Relaxed structures: BaCaGeS4

In BaCaGeS4, a fraction x of the Ge atoms was replaced by Si. Every composition used one cell of 14 atoms with 2 of these sites, and the atoms and the lattice relaxed.

BaCaGeS4 (P21/m), relaxed in r2SCAN+D3(BJ)-ATM (our DFT code):
{"group": "P2_1/m", "cell": {"a": 6.61, "b": 6.708, "c": 8.355, "beta": 107.71}, "sites": [["Ba", "2e", 0.2381, 0.25, 0.4345], ["Ca", "2e", 0.2704, 0.25, 0.9453], ["Ge", "2e", 0.2772, 0.75, 0.1817], ["S", "2e", 0.0759, 0.75, 0.9211], ["S", "2e", 0.088, 0.75, 0.3594], ["S", "4f", 0.4991, 0.0045, 0.2315]]}

BaCaGeS4 (P21/m), relaxed in rev-vdW-DF2 (CP2K):
{"group": "P2_1/m", "cell": {"a": 6.634, "b": 6.7, "c": 8.379, "beta": 107.67}, "sites": [["Ba", "2e", 0.2401, 0.25, 0.4354], ["Ca", "2e", 0.2673, 0.25, 0.9439], ["Ge", "2e", 0.2792, 0.75, 0.1812], ["S", "2e", 0.0746, 0.75, 0.9183], ["S", "2e", 0.0898, 0.75, 0.3624], ["S", "4f", 0.4963, 0.5075, 0.7686]]}

Ba2Ca2SiGeS8 (Pm), relaxed in PBEsol (our DFT code):
{"group": "Pm", "cell": {"a": 6.516, "b": 6.607, "c": 8.286, "beta": 107.86}, "sites": [["Ba", "1a", 0.2325, 0, 0.4327], ["Ba", "1b", 0.7601, 0.5, 0.5667], ["Ca", "1a", 0.2708, 0, 0.9451], ["Ca", "1b", 0.7306, 0.5, 0.0535], ["Ge", "1b", 0.2793, 0.5, 0.1834], ["S", "1a", 0.9065, 0, 0.6445], ["S", "1a", 0.9163, 0, 0.0719], ["S", "1b", 0.079, 0.5, 0.9185], ["S", "1b", 0.086, 0.5, 0.3621], ["S", "2c", 0.504, 0.2408, 0.2348], ["S", "2c", 0.505, 0.2503, 0.7677], ["Si", "1a", 0.7211, 0, 0.8167]]}

Ba2Ca2SiGeS8 (Pm), relaxed in r2SCAN+D3(BJ)-ATM (our DFT code):
{"group": "Pm", "cell": {"a": 6.553, "b": 6.679, "c": 8.351, "beta": 107.86}, "sites": [["Ba", "1a", 0.2302, 0, 0.4322], ["Ba", "1b", 0.762, 0.5, 0.5673], ["Ca", "1a", 0.2716, 0, 0.946], ["Ca", "1b", 0.7297, 0.5, 0.0525], ["Ge", "1b", 0.2799, 0.5, 0.1831], ["S", "1a", 0.9055, 0, 0.6471], ["S", "1a", 0.9147, 0, 0.0691], ["S", "1b", 0.0811, 0.5, 0.9214], ["S", "1b", 0.0873, 0.5, 0.3594], ["S", "2c", 0.5017, 0.2437, 0.2337], ["S", "2c", 0.507, 0.2476, 0.7687], ["Si", "1a", 0.7207, 0, 0.817]]}

Ba2Ca2SiGeS8 (Pm), relaxed in rev-vdW-DF2 (CP2K):
{"group": "Pm", "cell": {"a": 6.568, "b": 6.668, "c": 8.375, "beta": 107.87}, "sites": [["Ba", "1a", 0.2303, 0, 0.4325], ["Ba", "1b", 0.76, 0.5, 0.5667], ["Ca", "1a", 0.269, 0, 0.9448], ["Ca", "1b", 0.7325, 0.5, 0.0535], ["Ge", "1b", 0.2821, 0.5, 0.183], ["S", "1a", 0.903, 0, 0.6454], ["S", "1a", 0.9143, 0, 0.0701], ["S", "1b", 0.0806, 0.5, 0.9188], ["S", "1b", 0.0887, 0.5, 0.3625], ["S", "2c", 0.5039, 0.2493, 0.7688], ["S", "2c", 0.5065, 0.2404, 0.2341], ["Si", "1a", 0.7187, 0, 0.817]]}

BaCaSiS4 (P21/m), relaxed in PBEsol (our DFT code):
{"group": "P2_1/m", "cell": {"a": 6.455, "b": 6.578, "c": 8.289, "beta": 108.04}, "sites": [["Ba", "2e", 0.2317, 0.25, 0.4307], ["Ca", "2e", 0.2714, 0.25, 0.9476], ["S", "2e", 0.0888, 0.75, 0.9289], ["S", "2e", 0.0924, 0.75, 0.3552], ["S", "4f", 0.4981, 0.0021, 0.235], ["Si", "2e", 0.2816, 0.75, 0.1849]]}
